Relaxed structures from a DFT study of O at the Σ5 (210)[001] symmetric tilt grain boundary in fcc Rh

They can include metastable forms and reference structures, such as a clean host or a free molecule. Learned potentials proposed many of the starting structures, and made any amorphous part.

A bicrystal and its third vector (ORh150), relaxed in r2SCAN:
151
Lattice="9.5015 -4.2492 -0.0008 0 8.4984 0.0022 0.0007 0.0067 26.2972" pbc="T T T"
Rh 6.652 -1.677 1.142
Rh 0.949 2.573 1.144
Rh 4.75 2.572 1.144
Rh 8.551 2.574 1.145
Rh 2.85 6.821 1.143
Rh 8.551 -3.398 1.787
Rh 2.851 0.851 1.786
Rh 6.65 0.85 1.788
Rh 0.951 5.1 1.788
Rh 4.75 5.1 1.787
Rh 4.751 -0.852 2.693
Rh 8.551 -0.851 2.696
Rh 2.851 3.398 2.697
Rh 6.649 3.399 2.695
Rh 0.95 7.646 2.695
Rh 6.651 -2.574 3.579
Rh 0.95 1.675 3.582
Rh 4.751 1.674 3.582
Rh 8.549 1.675 3.578
Rh 2.85 5.924 3.581
Rh 2.851 -0.008 4.376
Rh 6.651 -0.008 4.379
Rh 0.95 4.24 4.379
Rh 4.75 4.242 4.378
Rh 8.551 4.241 4.375
Rh 4.75 -1.711 5.247
Rh 8.551 -1.712 5.249
Rh 6.649 2.537 5.248
Rh 0.95 6.787 5.245
Rh 2.848 2.537 5.25
Rh 0.949 0.84 6.131
Rh 4.748 0.843 6.131
Rh 8.551 0.843 6.123
Rh 2.848 5.089 6.13
Rh 6.653 5.089 6.131
Rh 2.851 -0.845 6.91
Rh 6.658 -0.845 6.912
Rh 0.946 3.406 6.919
Rh 4.749 3.407 6.914
Rh 8.554 3.403 6.908
Rh 8.554 -2.543 7.798
Rh 2.849 1.708 7.798
Rh 6.652 1.71 7.794
Rh 0.945 5.958 7.792
Rh 4.754 5.958 7.795
Rh 0.945 0.002 8.665
Rh 4.756 0.003 8.657
Rh 8.553 0.001 8.683
Rh 2.845 4.256 8.667
Rh 6.652 4.253 8.662
Rh 6.654 -1.679 9.465
Rh 0.951 2.572 9.469
Rh 4.752 2.566 9.463
Rh 8.551 2.568 9.459
Rh 2.856 6.824 9.455
Rh 2.85 0.846 10.342
Rh 6.644 0.871 10.34
Rh 4.748 5.102 10.335
Rh 8.539 -3.416 10.352
Rh 0.957 5.109 10.359
Rh 8.475 -0.849 11.249
Rh 2.856 3.406 11.243
Rh 0.953 7.622 11.243
Rh 4.764 -0.832 11.251
Rh 6.637 3.401 11.255
Rh 6.626 -2.591 11.917
Rh 0.996 1.6 11.889
Rh 4.741 1.684 11.915
Rh 8.531 1.702 11.915
Rh 2.907 5.967 11.894
O 9.385 -1.212 13.117
Rh 2.855 0.014 13.106
Rh 6.581 0.034 13.105
Rh 4.742 4.25 13.107
Rh 8.534 4.206 13.104
Rh 1.118 4.6 13.11
Rh 6.624 -2.572 14.294
Rh 1 1.622 14.32
Rh 4.744 1.701 14.299
Rh 8.533 1.72 14.299
Rh 2.905 5.984 14.321
Rh 4.765 -0.818 14.961
Rh 8.471 -0.831 14.969
Rh 2.859 3.42 14.975
Rh 6.638 3.416 14.958
Rh 0.953 7.639 14.971
Rh 8.54 -3.401 15.857
Rh 2.85 0.861 15.871
Rh 6.646 0.885 15.877
Rh 0.959 5.123 15.859
Rh 4.749 5.117 15.881
Rh 6.655 -1.662 16.747
Rh 0.952 2.589 16.747
Rh 4.754 2.582 16.753
Rh 8.552 2.585 16.757
Rh 2.857 6.842 16.761
Rh 0.946 0.02 17.546
Rh 8.554 0.019 17.532
Rh 2.846 4.274 17.549
Rh 4.758 0.02 17.558
Rh 6.654 4.271 17.552
Rh 8.555 -2.525 18.413
Rh 2.852 1.725 18.416
Rh 6.655 1.728 18.422
Rh 0.946 5.976 18.425
Rh 4.755 5.975 18.421
Rh 2.853 -0.826 19.302
Rh 6.66 -0.826 19.301
Rh 0.948 3.424 19.297
Rh 4.752 3.425 19.302
Rh 8.556 3.421 19.308
Rh 0.951 0.859 20.084
Rh 4.75 0.861 20.085
Rh 8.554 0.862 20.094
Rh 2.849 5.108 20.086
Rh 6.655 5.107 20.085
Rh 4.752 -1.693 20.964
Rh 8.553 -1.694 20.964
Rh 2.85 2.555 20.965
Rh 6.652 2.555 20.968
Rh 0.952 6.806 20.971
Rh 2.853 0.011 21.838
Rh 6.653 0.011 21.834
Rh 0.952 4.258 21.838
Rh 4.752 4.26 21.837
Rh 8.553 4.26 21.84
Rh 6.653 -2.556 22.632
Rh 0.952 1.693 22.633
Rh 4.753 1.693 22.634
Rh 8.551 1.694 22.638
Rh 2.852 5.943 22.635
Rh 4.753 -0.835 23.518
Rh 8.553 -0.834 23.518
Rh 2.853 3.415 23.518
Rh 6.651 3.416 23.521
Rh 0.952 7.664 23.52
Rh 8.553 -3.38 24.425
Rh 2.853 0.869 24.43
Rh 6.652 0.868 24.428
Rh 0.953 5.118 24.429
Rh 4.752 5.117 24.429
Rh 6.654 -1.657 25.069
Rh 0.952 2.593 25.071
Rh 4.752 2.592 25.072
Rh 8.553 2.594 25.071
Rh 2.852 6.841 25.072
Rh 0.949 0.026 26.256
Rh 4.752 0.024 26.256
Rh 8.552 0.024 26.256
Rh 2.851 4.272 26.256
Rh 6.654 4.274 26.256
